Relaxed structures: P4/mbm Mo3B2(100) on Cmcm SrSn(010)

6 cells of Mo3B2(100) on 5 of SrSn(010), with [011] along [101]; the film is strained by +2.1% and −1.4% in the plane and −0.1% along its normal. The learned potential PET-MAD placed the film on the substrate, for up to three pairs of terminations. DFT then relaxed up to 6 Å on each side of the interface, with the rest of the substrate held and the rest of the film rigid, and the same atoms of each slab alone.

The interface (48 B, 72 Mo, 20 Sn and 20 Sr atoms), relaxed in r2SCAN+rVV10:
160
Lattice="4.4996 5.0708 0 -13.4987 10.1416 0 0 0 35.84" pbc="T T F"
Sr -3.373 2.539 6.982
Sr 1.127 2.539 6.982
Sr -7.873 7.61 6.982
Sr -3.373 7.61 6.982
Sr -7.873 12.681 6.982
Sn -5.625 5.072 7.493
Sn -1.125 5.072 7.493
Sn 3.374 5.072 7.493
Sn -10.124 10.143 7.493
Sn -5.625 10.143 7.493
Sn -3.374 5.072 9.449
Sn 1.126 5.072 9.449
Sn -12.373 10.143 9.449
Sn -7.873 10.143 9.449
Sn -3.374 10.143 9.449
Sr -1.126 2.536 10.157
Sr -10.125 7.607 10.157
Sr -5.625 7.607 10.157
Sr -1.126 7.607 10.157
Sr -10.125 12.678 10.157
Sr -3.398 5.117 12.845
Sr 1.113 4.998 12.884
Sr -3.566 10.181 12.888
Sr -8.045 9.846 13.007
Sr -12.056 10.67 13.104
Sn -6.184 12.635 13.393
Sn -1.133 7.626 13.454
Sn -1.232 2.509 13.556
Sn -5.702 7.534 13.648
Sn -9.349 12.916 13.558
Sn 1.024 7.653 15.39
Sn -3.259 8.004 15.435
Sn -9.773 11.294 15.982
Sn 0.663 2.327 16.07
Sr -1.195 5.138 16.14
Sn -6.519 10.381 16.055
Sr 2.89 4.695 16.194
Sr -5.303 5.423 16.165
Sr -8.492 7.421 16.184
Sr -7.409 13.562 16.368
Mo 0.608 7.505 18.172
Mo -2.488 8.215 18.156
Mo -5.421 9.096 18.206
Mo -8.397 10.033 18.182
Mo -11.419 10.946 18.213
Mo -0.88 1.668 18.294
B -10.28 8.834 18.543
B -8.826 14.798 18.543
B 1.681 5.55 18.574
B -1.332 6.342 18.595
B -4.371 7.107 18.589
B -7.319 7.96 18.59
Mo -6.355 11.615 18.936
Mo -9.407 12.513 18.937
Mo 1.083 3.269 18.981
Mo -3.379 10.713 19.027
Mo -1.947 4.019 19.079
Mo -4.924 4.789 19.091
B 0.51 0.85 19.82
B 1.985 6.793 19.838
B -1.002 7.617 19.794
B -3.997 8.422 19.812
B -6.986 9.283 19.788
B -9.985 10.149 19.771
Mo -7.424 13.891 20.131
Mo 3.058 4.6 20.162
Mo 0.052 5.452 20.176
Mo -2.943 6.268 20.206
Mo -5.944 7.091 20.211
Mo -8.934 7.97 20.17
Mo -0.67 2.579 21.044
Mo -2.184 9.302 21.042
Mo -5.179 10.161 20.998
Mo -8.17 11.016 20.981
Mo -11.168 11.874 21.001
Mo -3.68 3.418 21.058
B 1.259 3.8 21.405
B -1.747 4.648 21.441
B -4.754 5.481 21.443
B -7.755 6.318 21.415
B -6.245 12.238 21.382
B -9.234 13.091 21.379
Mo 1.84 6.115 22.1
Mo -1.164 6.954 22.102
Mo -4.166 7.791 22.099
Mo -7.162 8.65 22.091
Mo -10.165 9.487 22.085
Mo -13.155 10.335 22.082
B 0.923 2.473 22.733
B -3.599 10.08 22.736
B -6.593 10.927 22.72
B -9.583 11.771 22.717
B -2.08 3.315 22.753
B -5.094 4.163 22.757
Mo 2.858 3.752 23.135
Mo -0.141 4.599 23.146
Mo -9.155 7.132 23.137
Mo -7.645 13.047 23.124
Mo -3.15 5.45 23.168
Mo -6.165 6.287 23.157
Mo -0.898 1.632 24.043
Mo 0.602 7.548 24.043
Mo -2.398 8.393 24.043
Mo -5.398 9.238 24.043
Mo -8.397 10.083 24.043
Mo -11.397 10.928 24.043
B 1.669 5.443 24.419
B -1.331 6.288 24.419
B -4.331 7.133 24.419
B -7.33 7.978 24.419
B -10.33 8.823 24.419
B -8.83 14.739 24.419
Mo 1.086 3.144 25.047
Mo -1.914 3.989 25.047
Mo -4.913 4.835 25.047
Mo -3.414 10.751 25.047
Mo -6.413 11.596 25.047
Mo -9.413 12.441 25.047
B 0.504 0.842 25.759
B 2.004 6.758 25.759
B -0.996 7.603 25.759
B -3.996 8.448 25.759
B -6.995 9.293 25.759
B -9.995 10.138 25.759
Mo 3.084 4.69 26.157
Mo 0.084 5.535 26.157
Mo -2.916 6.381 26.157
Mo -5.915 7.226 26.157
Mo -8.915 8.071 26.157
Mo -7.415 13.987 26.157
Mo -0.684 2.506 26.992
Mo -3.684 3.351 26.992
Mo -2.184 9.267 26.992
Mo -5.184 10.112 26.992
Mo -8.183 10.957 26.992
Mo -11.183 11.802 26.992
B 1.263 3.825 27.328
B -1.737 4.67 27.328
B -4.737 5.515 27.328
B -7.736 6.36 27.328
B -6.237 12.276 27.328
B -9.236 13.121 27.328
Mo 1.85 6.109 28.148
Mo -1.15 6.954 28.148
Mo -4.15 7.8 28.148
Mo -7.149 8.645 28.148
Mo -10.149 9.49 28.148
Mo -13.149 10.335 28.148
B 0.931 2.572 28.571
B -2.068 3.417 28.571
B -5.068 4.262 28.571
B -3.568 10.178 28.571
B -6.568 11.023 28.571
B -9.568 11.868 28.571
Mo 2.829 3.644 28.906
Mo -0.171 4.489 28.906
Mo -3.171 5.334 28.906
Mo -6.171 6.179 28.906
Mo -9.17 7.024 28.906
Mo -7.67 12.94 28.906

The strained slab of P4/mbm Mo3B2(100) alone (48 B and 72 Mo atoms), relaxed in r2SCAN+rVV10:
120
Lattice="4.4996 5.0708 0 -13.4987 10.1416 0 0 0 24" pbc="T T F"
Mo -0.907 1.565 6.694
Mo 0.593 7.481 6.694
Mo -2.407 8.326 6.694
Mo -5.407 9.172 6.694
Mo -8.407 10.017 6.694
Mo -11.406 10.862 6.694
B 1.686 5.52 7.01
B -1.314 6.365 7.01
B -4.314 7.21 7.01
B -7.313 8.055 7.01
B -10.313 8.9 7.01
B -8.813 14.816 7.01
Mo 1.113 3.185 7.405
Mo -1.887 4.03 7.405
Mo -4.886 4.875 7.405
Mo -3.386 10.791 7.405
Mo -6.386 11.636 7.405
Mo -9.386 12.482 7.405
B 0.515 0.866 8.257
B 2.015 6.782 8.257
B -0.985 7.627 8.257
B -3.984 8.472 8.257
B -6.984 9.317 8.257
B -9.984 10.163 8.257
Mo 3.061 4.58 8.614
Mo 0.062 5.426 8.614
Mo -2.938 6.271 8.614
Mo -5.938 7.116 8.614
Mo -8.938 7.961 8.614
Mo -7.438 13.877 8.614
Mo -0.662 2.577 9.417
Mo -3.662 3.422 9.417
Mo -2.162 9.338 9.417
Mo -5.162 10.183 9.417
Mo -8.161 11.028 9.417
Mo -11.161 11.873 9.417
B 1.26 3.802 9.833
B -1.74 4.647 9.833
B -4.74 5.492 9.833
B -7.739 6.337 9.833
B -6.239 12.253 9.833
B -9.239 13.098 9.833
Mo 1.841 6.111 10.515
Mo -1.159 6.956 10.515
Mo -4.158 7.801 10.515
Mo -7.158 8.647 10.515
Mo -10.158 9.492 10.515
Mo -13.158 10.337 10.515
B 0.918 2.476 11.156
B -2.082 3.321 11.156
B -5.082 4.166 11.156
B -3.582 10.082 11.156
B -6.582 10.927 11.156
B -9.581 11.772 11.156
Mo 2.853 3.751 11.568
Mo -0.147 4.596 11.569
Mo -3.146 5.441 11.569
Mo -6.146 6.286 11.568
Mo -9.146 7.131 11.568
Mo -7.646 13.047 11.568
Mo -0.896 1.632 12.462
Mo 0.604 7.548 12.462
Mo -2.396 8.393 12.462
Mo -5.396 9.238 12.462
Mo -8.395 10.083 12.462
Mo -11.395 10.928 12.462
B 1.671 5.443 12.837
B -1.329 6.288 12.837
B -4.329 7.133 12.837
B -7.328 7.978 12.837
B -10.328 8.823 12.837
B -8.828 14.739 12.837
Mo 1.088 3.144 13.466
Mo -1.912 3.99 13.466
Mo -4.911 4.835 13.466
Mo -3.411 10.751 13.466
Mo -6.411 11.596 13.466
Mo -9.411 12.441 13.466
B 0.506 0.842 14.178
B 2.006 6.758 14.178
B -0.994 7.603 14.178
B -3.994 8.448 14.178
B -6.993 9.293 14.178
B -9.993 10.138 14.178
Mo 3.086 4.69 14.575
Mo 0.086 5.536 14.575
Mo -2.914 6.381 14.575
Mo -5.913 7.226 14.575
Mo -8.913 8.071 14.575
Mo -7.413 13.987 14.575
Mo -0.682 2.506 15.411
Mo -3.682 3.351 15.411
Mo -2.182 9.267 15.411
Mo -5.182 10.112 15.411
Mo -8.181 10.957 15.411
Mo -11.181 11.802 15.411
B 1.265 3.825 15.747
B -1.735 4.67 15.747
B -4.735 5.515 15.747
B -7.734 6.36 15.747
B -6.234 12.276 15.747
B -9.234 13.121 15.747
Mo 1.852 6.109 16.567
Mo -1.148 6.955 16.567
Mo -4.148 7.8 16.567
Mo -7.147 8.645 16.567
Mo -10.147 9.49 16.567
Mo -13.147 10.335 16.567
B 0.933 2.572 16.99
B -2.066 3.417 16.99
B -5.066 4.262 16.99
B -3.566 10.178 16.99
B -6.566 11.023 16.99
B -9.565 11.868 16.99
Mo 2.831 3.644 17.325
Mo -0.169 4.489 17.325
Mo -3.169 5.334 17.325
Mo -6.169 6.179 17.325
Mo -9.168 7.024 17.325
Mo -7.668 12.94 17.325

The interface (48 B, 72 Mo, 20 Sn and 20 Sr atoms), relaxed in r2SCAN+rVV10:
160
Lattice="4.4996 5.0708 0 -13.4987 10.1416 0 0 0 35.84" pbc="T T F"
Sr -3.373 2.539 6.794
Sr 1.127 2.539 6.794
Sr -7.873 7.61 6.794
Sr -3.373 7.61 6.794
Sr -7.873 12.681 6.794
Sn -5.625 5.072 7.305
Sn -1.125 5.072 7.305
Sn 3.374 5.072 7.305
Sn -10.124 10.143 7.305
Sn -5.625 10.143 7.305
Sn -3.374 5.072 9.261
Sn 1.126 5.072 9.261
Sn -12.373 10.143 9.261
Sn -7.873 10.143 9.261
Sn -3.374 10.143 9.261
Sr -1.126 2.536 9.97
Sr -10.125 7.607 9.97
Sr -5.625 7.607 9.97
Sr -1.126 7.607 9.97
Sr -10.125 12.678 9.97
Sr -3.47 5.015 12.737
Sr -3.337 10.232 12.731
Sr -7.777 10.309 12.653
Sr 1.029 4.899 12.768
Sr -12.565 10.015 13.035
Sn -10.303 12.559 13.148
Sn -5.553 7.662 13.282
Sn -1.18 7.508 13.417
Sn -10.027 7.713 13.524
Sn -1.361 2.464 13.568
Sn -3.409 7.678 15.25
Sn -7.659 7.954 15.285
Sn 0.834 7.158 15.565
Sr -9.787 10.522 15.642
Sn -0.15 1.67 16.085
Sr -5.254 10.506 16.081
Sr -1.7 4.758 16.153
Sr -5.739 5.239 16.227
Sr 2.738 3.598 16.251
Sn -7.332 12.886 16.695
Mo -6.938 8.304 17.948
Mo 2.21 6.109 17.959
Mo -0.6 6.921 18.027
Mo -3.699 7.626 17.985
Mo -12.627 10.182 17.951
Mo -9.645 9.082 18.055
B -4.267 5.462 18.736
B -7.302 6.221 18.742
B -5.817 12.103 18.714
B -8.864 13.063 18.685
B 1.696 3.846 18.791
B -1.253 4.676 18.822
Mo -0.205 2.516 18.975
Mo -7.721 10.847 19.029
Mo -3.202 3.295 19.107
Mo -4.738 9.913 19.147
Mo -10.734 11.673 19.091
Mo -1.729 9.112 19.155
Mo 3.538 4.598 19.88
Mo -2.456 6.275 19.924
Mo -5.483 7.067 19.912
Mo -11.483 8.754 19.927
Mo 0.552 5.457 19.95
Mo -8.498 7.866 19.964
B -12.545 10.914 20.243
B -1.982 1.646 20.255
B -0.52 7.523 20.326
B -3.558 8.324 20.321
B -6.567 9.155 20.256
B -9.538 10.025 20.256
Mo -8.971 12.327 20.941
Mo 1.541 3.051 20.958
Mo -1.43 3.901 20.975
Mo -4.441 4.734 20.974
Mo -2.974 10.62 20.989
Mo -6.007 11.447 20.961
B -8.394 14.617 21.645
B 2.137 5.336 21.66
B -0.872 6.19 21.676
B -3.878 7.012 21.667
B -6.88 7.843 21.668
B -9.904 8.692 21.669
Mo -0.429 1.506 21.997
Mo 1.074 7.432 22.02
Mo -1.953 8.271 22.028
Mo -4.963 9.098 22.024
Mo -7.966 9.927 21.993
Mo -10.951 10.788 21.992
Mo -5.696 6.133 22.945
Mo -7.206 12.899 22.939
Mo -10.198 13.742 22.941
Mo 0.311 4.452 22.956
Mo -2.691 5.293 22.951
Mo -8.699 6.979 22.953
B 1.37 2.355 23.291
B -1.624 3.205 23.301
B -4.63 4.046 23.305
B -3.141 9.96 23.307
B -6.144 10.802 23.291
B -9.14 11.647 23.284
Mo 2.288 5.976 23.978
Mo -0.712 6.821 23.978
Mo -3.712 7.666 23.978
Mo -6.712 8.511 23.978
Mo -9.711 9.357 23.978
Mo -12.711 10.202 23.978
B 1.708 3.69 24.654
B -1.292 4.535 24.654
B -4.291 5.38 24.654
B -7.291 6.225 24.654
B -5.791 12.141 24.654
B -8.791 12.986 24.654
Mo -0.232 2.399 24.996
Mo -3.232 3.244 24.996
Mo -1.732 9.16 24.996
Mo -4.731 10.005 24.996
Mo -7.731 10.85 24.996
Mo -10.731 11.695 24.996
Mo 3.537 4.578 25.909
Mo 0.538 5.423 25.909
Mo -2.462 6.269 25.909
Mo -5.462 7.114 25.909
Mo -8.462 7.959 25.909
Mo -11.461 8.804 25.909
B -2.034 1.597 26.377
B -0.534 7.512 26.377
B -3.534 8.357 26.377
B -6.534 9.203 26.377
B -9.533 10.048 26.377
B -12.533 10.893 26.377
Mo 1.543 3.043 26.931
Mo -1.457 3.888 26.931
Mo -4.457 4.734 26.931
Mo -2.957 10.649 26.931
Mo -5.956 11.495 26.931
Mo -8.956 12.34 26.931
B 2.124 5.323 27.677
B -0.876 6.168 27.677
B -3.876 7.013 27.677
B -6.876 7.858 27.677
B -9.875 8.704 27.677
B -8.375 14.619 27.677
Mo -0.447 1.514 28.088
Mo 1.053 7.43 28.088
Mo -1.947 8.275 28.088
Mo -4.947 9.12 28.088
Mo -7.946 9.965 28.088
Mo -10.946 10.81 28.088
Mo 0.287 4.388 28.775
Mo -2.712 5.233 28.775
Mo -5.712 6.078 28.775
Mo -8.712 6.923 28.775
Mo -7.212 12.839 28.775
Mo -10.212 13.684 28.775
B 1.39 2.434 29.083
B -1.61 3.279 29.083
B -4.61 4.124 29.083
B -3.11 10.04 29.083
B -6.109 10.886 29.083
B -9.109 11.731 29.083

The strained slab of P4/mbm Mo3B2(100) alone (48 B and 72 Mo atoms), relaxed in r2SCAN+rVV10:
120
Lattice="4.4996 5.0708 0 -13.4987 10.1416 0 0 0 25.6" pbc="T T F"
Mo 2.252 5.861 7.271
Mo -0.748 6.706 7.271
Mo -3.747 7.552 7.271
Mo -6.747 8.397 7.271
Mo -9.747 9.242 7.271
Mo -12.746 10.087 7.271
B 1.698 3.733 7.988
B -1.302 4.578 7.988
B -4.301 5.423 7.988
B -7.301 6.269 7.988
B -5.801 12.184 7.988
B -8.801 13.03 7.988
Mo -0.227 2.378 8.3
Mo -3.227 3.224 8.3
Mo -1.727 9.139 8.3
Mo -4.726 9.984 8.3
Mo -7.726 10.83 8.3
Mo -10.726 11.675 8.3
Mo 3.524 4.536 9.139
Mo 0.524 5.381 9.139
Mo -2.476 6.226 9.139
Mo -5.475 7.071 9.139
Mo -8.475 7.916 9.139
Mo -11.475 8.761 9.139
B -2.038 1.575 9.489
B -0.538 7.491 9.489
B -3.538 8.336 9.489
B -6.538 9.182 9.489
B -9.538 10.027 9.489
B -12.537 10.872 9.489
Mo 1.532 3.008 10.194
Mo -1.468 3.853 10.194
Mo -4.467 4.699 10.194
Mo -2.967 10.614 10.194
Mo -5.967 11.46 10.194
Mo -8.967 12.305 10.194
B 2.111 5.292 10.893
B -0.889 6.137 10.893
B -3.888 6.983 10.893
B -6.888 7.828 10.893
B -9.888 8.673 10.893
B -8.388 14.589 10.893
Mo -0.455 1.466 11.226
Mo 1.045 7.382 11.226
Mo -1.955 8.227 11.226
Mo -4.954 9.072 11.226
Mo -7.954 9.917 11.226
Mo -10.954 10.762 11.226
Mo 0.296 4.426 12.17
Mo -2.703 5.271 12.17
Mo -5.703 6.117 12.17
Mo -8.703 6.962 12.17
Mo -7.203 12.878 12.17
Mo -10.203 13.723 12.17
B 1.359 2.328 12.522
B -1.641 3.173 12.522
B -4.641 4.018 12.522
B -3.141 9.934 12.522
B -6.14 10.779 12.522
B -9.14 11.624 12.522
Mo 2.283 5.952 13.2
Mo -0.717 6.797 13.2
Mo -3.717 7.643 13.2
Mo -6.716 8.488 13.2
Mo -9.716 9.333 13.2
Mo -12.716 10.178 13.2
B 1.703 3.666 13.875
B -1.296 4.511 13.875
B -4.296 5.356 13.875
B -7.296 6.201 13.875
B -5.796 12.117 13.875
B -8.796 12.962 13.875
Mo -0.237 2.375 14.218
Mo -3.236 3.22 14.218
Mo -1.737 9.136 14.218
Mo -4.736 9.981 14.218
Mo -7.736 10.826 14.218
Mo -10.736 11.671 14.218
Mo 3.532 4.554 15.13
Mo 0.533 5.4 15.13
Mo -2.467 6.245 15.13
Mo -5.467 7.09 15.13
Mo -8.466 7.935 15.13
Mo -11.466 8.78 15.13
B -2.039 1.573 15.598
B -0.539 7.489 15.598
B -3.539 8.334 15.598
B -6.538 9.179 15.598
B -9.538 10.024 15.598
B -12.538 10.869 15.598
Mo 1.538 3.019 16.152
Mo -1.462 3.865 16.152
Mo -4.461 4.71 16.152
Mo -2.961 10.626 16.152
Mo -5.961 11.471 16.152
Mo -8.961 12.316 16.152
B 2.119 5.299 16.899
B -0.881 6.144 16.899
B -3.881 6.99 16.899
B -6.88 7.835 16.899
B -9.88 8.68 16.899
B -8.38 14.596 16.899
Mo -0.452 1.49 17.309
Mo 1.048 7.406 17.309
Mo -1.952 8.251 17.309
Mo -4.951 9.096 17.309
Mo -7.951 9.941 17.309
Mo -10.951 10.786 17.309
Mo 0.283 4.364 17.997
Mo -2.717 5.209 17.997
Mo -5.717 6.054 17.997
Mo -8.717 6.899 17.997
Mo -7.217 12.815 17.997
Mo -10.216 13.66 17.997
B 1.385 2.41 18.305
B -1.615 3.255 18.305
B -4.614 4.101 18.305
B -3.114 10.017 18.305
B -6.114 10.862 18.305
B -9.114 11.707 18.305

The interface (48 B, 72 Mo, 20 Sn and 20 Sr atoms), relaxed in r2SCAN+rVV10:
160
Lattice="4.4996 5.0708 0 -13.4987 10.1416 0 0 0 35.84" pbc="T T F"
Sr -3.373 2.539 6.823
Sr 1.127 2.539 6.823
Sr -7.873 7.61 6.823
Sr -3.373 7.61 6.823
Sr -7.873 12.681 6.823
Sn -5.625 5.072 7.334
Sn -1.125 5.072 7.334
Sn 3.374 5.072 7.334
Sn -10.124 10.143 7.334
Sn -5.625 10.143 7.334
Sn -3.374 5.072 9.29
Sn 1.126 5.072 9.29
Sn -12.373 10.143 9.29
Sn -7.873 10.143 9.29
Sn -3.374 10.143 9.29
Sr -1.126 2.536 9.998
Sr -10.125 7.607 9.998
Sr -5.625 7.607 9.998
Sr -1.126 7.607 9.998
Sr -10.125 12.678 9.998
Sr 1.209 5.292 12.625
Sr -12.295 10.242 12.732
Sr -3.454 5.024 12.84
Sr -3.48 10.041 12.788
Sr -7.878 10.093 12.818
Sn -1.238 7.62 13.169
Sn -0.928 2.744 13.382
Sn -10.07 12.78 13.362
Sn -5.651 12.65 13.603
Sn -5.744 7.509 13.677
Sn 1.331 2.793 15.374
Sn -7.946 12.703 15.38
Sr -0.831 5.495 15.632
Sr 3.485 5.452 15.717
Sn -8.063 7.25 15.679
Sr -1.438 9.475 15.975
Sr -10.139 10.225 15.979
Sn -3.747 7.14 16.09
Sr -5.882 9.813 16.171
Sn -3.009 2.895 16.848
B -8.167 8.371 17.855
B 0.865 5.624 17.964
B -2.131 6.517 17.974
B -5.215 7.33 17.958
B 3.83 4.715 18.139
B -11.184 9.06 18.125
Mo 1.865 3.62 18.2
Mo -8.524 12.954 18.167
Mo -3.999 5.27 18.272
Mo -7.158 6.219 18.317
Mo -1.085 4.429 18.429
Mo -5.57 12.161 18.368
Mo -3.376 8.27 18.994
Mo -1.805 1.484 19.107
Mo -0.35 7.409 19.054
Mo -9.336 9.977 19.141
Mo -12.34 10.768 19.084
Mo -6.383 9.123 19.175
B 0.118 2.715 19.444
B -1.414 9.512 19.364
B -4.454 10.343 19.386
B -7.406 11.217 19.426
B -10.393 12.047 19.37
B -2.912 3.565 19.491
Mo -5.319 6.724 20.134
Mo -8.338 7.584 20.118
Mo 3.656 4.136 20.203
Mo 0.719 5.028 20.166
Mo -2.338 5.892 20.158
Mo -6.851 13.479 20.217
B -1.765 8.202 20.73
B -0.248 1.416 20.784
B 1.249 7.333 20.779
B -4.731 9.029 20.764
B -7.75 9.897 20.809
B -10.761 10.732 20.781
Mo 1.681 2.657 21.188
Mo -1.314 3.525 21.216
Mo -4.336 4.358 21.182
Mo -2.827 10.27 21.163
Mo -5.807 11.129 21.216
Mo -8.827 11.973 21.192
Mo 2.438 5.651 22.117
Mo -0.559 6.501 22.103
Mo -3.562 7.338 22.103
Mo -6.555 8.174 22.11
Mo -9.56 9.033 22.12
Mo -12.566 9.889 22.118
B 0.497 4.375 22.463
B -2.507 5.219 22.459
B -5.506 6.061 22.453
B -8.499 6.911 22.457
B -7.006 12.819 22.478
B -10.006 13.67 22.475
Mo -0.08 2.076 23.146
Mo -3.079 2.921 23.146
Mo -1.58 8.837 23.146
Mo -4.579 9.682 23.146
Mo -7.579 10.527 23.146
Mo -10.579 11.372 23.146
B 3.84 4.853 23.825
B 0.84 5.698 23.825
B -2.16 6.543 23.825
B -5.16 7.388 23.825
B -8.159 8.234 23.825
B -11.159 9.079 23.825
Mo 1.906 3.594 24.17
Mo -1.093 4.439 24.17
Mo -4.093 5.284 24.17
Mo -7.093 6.13 24.17
Mo -5.593 12.045 24.17
Mo -8.593 12.891 24.17
Mo -1.841 1.489 25.108
Mo -0.342 7.405 25.108
Mo -3.341 8.25 25.108
Mo -6.341 9.095 25.108
Mo -9.341 9.94 25.108
Mo -12.34 10.785 25.108
B 0.089 2.739 25.434
B -2.911 3.584 25.434
B -1.411 9.5 25.434
B -4.41 10.345 25.434
B -7.41 11.19 25.434
B -10.41 12.035 25.434
Mo 3.665 4.18 26.136
Mo 0.665 5.025 26.136
Mo -2.334 5.87 26.136
Mo -5.334 6.715 26.136
Mo -8.334 7.56 26.136
Mo -6.834 13.476 26.136
B -0.268 1.338 26.869
B 1.231 7.254 26.869
B -1.768 8.099 26.869
B -4.768 8.944 26.869
B -7.768 9.79 26.869
B -10.768 10.635 26.869
Mo 1.669 2.616 27.195
Mo -1.331 3.461 27.195
Mo -4.331 4.306 27.195
Mo -2.831 10.222 27.195
Mo -5.831 11.067 27.195
Mo -8.83 11.912 27.195
Mo 2.417 5.578 28.039
Mo -0.583 6.423 28.039
Mo -3.582 7.268 28.039
Mo -6.582 8.114 28.039
Mo -9.582 8.959 28.039
Mo -12.581 9.804 28.039
B 0.492 4.29 28.359
B -2.508 5.135 28.359
B -5.507 5.981 28.359
B -8.507 6.826 28.359
B -7.007 12.741 28.359
B -10.007 13.587 28.359
Mo -0.049 2.189 29.044
Mo -3.049 3.034 29.044
Mo -1.549 8.95 29.044
Mo -4.549 9.795 29.044
Mo -7.548 10.64 29.044
Mo -10.548 11.485 29.044

The strained slab of P4/mbm Mo3B2(100) alone (48 B and 72 Mo atoms), relaxed in r2SCAN+rVV10:
120
Lattice="4.4996 5.0708 0 -13.4987 10.1416 0 0 0 25.6" pbc="T T F"
B 3.824 4.823 7.26
B 0.824 5.668 7.26
B -2.175 6.513 7.26
B -5.175 7.358 7.26
B -8.175 8.203 7.26
B -11.174 9.048 7.26
Mo 1.926 3.713 7.607
Mo -1.074 4.559 7.607
Mo -4.074 5.404 7.607
Mo -7.073 6.249 7.607
Mo -5.573 12.165 7.607
Mo -8.573 13.01 7.607
Mo -1.835 1.489 8.311
Mo -0.335 7.405 8.311
Mo -3.335 8.25 8.311
Mo -6.334 9.095 8.311
Mo -9.334 9.941 8.311
Mo -12.334 10.786 8.311
B 0.091 2.743 8.648
B -2.908 3.589 8.648
B -1.408 9.505 8.648
B -4.408 10.35 8.648
B -7.408 11.195 8.648
B -10.408 12.04 8.648
Mo 3.67 4.191 9.435
Mo 0.67 5.036 9.435
Mo -2.33 5.881 9.435
Mo -5.33 6.726 9.435
Mo -8.329 7.571 9.435
Mo -6.829 13.487 9.435
B -0.246 1.439 10.003
B 1.254 7.355 10.003
B -1.746 8.2 10.003
B -4.745 9.045 10.003
B -7.745 9.89 10.003
B -10.745 10.735 10.003
Mo 1.678 2.668 10.454
Mo -1.321 3.513 10.454
Mo -4.321 4.358 10.454
Mo -2.821 10.274 10.454
Mo -5.821 11.119 10.454
Mo -8.821 11.964 10.454
Mo 2.447 5.682 11.376
Mo -0.553 6.527 11.376
Mo -3.552 7.372 11.376
Mo -6.552 8.217 11.376
Mo -9.552 9.062 11.376
Mo -12.551 9.907 11.376
B 0.5 4.383 11.72
B -2.5 5.228 11.72
B -5.499 6.073 11.72
B -8.499 6.918 11.72
B -6.999 12.834 11.72
B -9.999 13.679 11.72
Mo -0.076 2.09 12.403
Mo -3.075 2.935 12.403
Mo -1.576 8.851 12.403
Mo -4.575 9.696 12.403
Mo -7.575 10.541 12.403
Mo -10.575 11.387 12.403
B 3.844 4.867 13.082
B 0.844 5.713 13.082
B -2.156 6.558 13.082
B -5.156 7.403 13.082
B -8.155 8.248 13.082
B -11.155 9.093 13.082
Mo 1.91 3.608 13.428
Mo -1.089 4.454 13.428
Mo -4.089 5.299 13.428
Mo -7.089 6.144 13.428
Mo -5.589 12.06 13.428
Mo -8.589 12.905 13.428
Mo -1.837 1.503 14.365
Mo -0.338 7.419 14.365
Mo -3.337 8.264 14.365
Mo -6.337 9.109 14.365
Mo -9.337 9.954 14.365
Mo -12.336 10.8 14.365
B 0.093 2.753 14.691
B -2.906 3.598 14.691
B -5.906 4.443 14.691
B -4.406 10.359 14.691
B -7.406 11.204 14.691
B -10.406 12.049 14.691
Mo 3.669 4.194 15.393
Mo 0.669 5.039 15.393
Mo -2.33 5.884 15.393
Mo -5.33 6.729 15.393
Mo -8.33 7.575 15.393
Mo -6.83 13.491 15.393
B -0.264 1.353 16.127
B 1.235 7.269 16.127
B -1.764 8.114 16.127
B -4.764 8.959 16.127
B -7.764 9.804 16.127
B -10.763 10.649 16.127
Mo 1.673 2.63 16.452
Mo -1.327 3.475 16.452
Mo -4.327 4.321 16.452
Mo -2.827 10.236 16.452
Mo -5.827 11.081 16.452
Mo -8.826 11.927 16.452
Mo 2.421 5.593 17.297
Mo -0.579 6.438 17.297
Mo -3.578 7.283 17.297
Mo -6.578 8.128 17.297
Mo -9.578 8.973 17.297
Mo -12.577 9.818 17.297
B 0.496 4.304 17.617
B -2.504 5.15 17.617
B -5.503 5.995 17.617
B -8.503 6.84 17.617
B -7.003 12.756 17.617
B -10.003 13.601 17.617
Mo -0.045 2.203 18.301
Mo -3.045 3.048 18.301
Mo -1.545 8.964 18.301
Mo -4.545 9.809 18.301
Mo -7.544 10.654 18.301
Mo -10.544 11.499 18.301
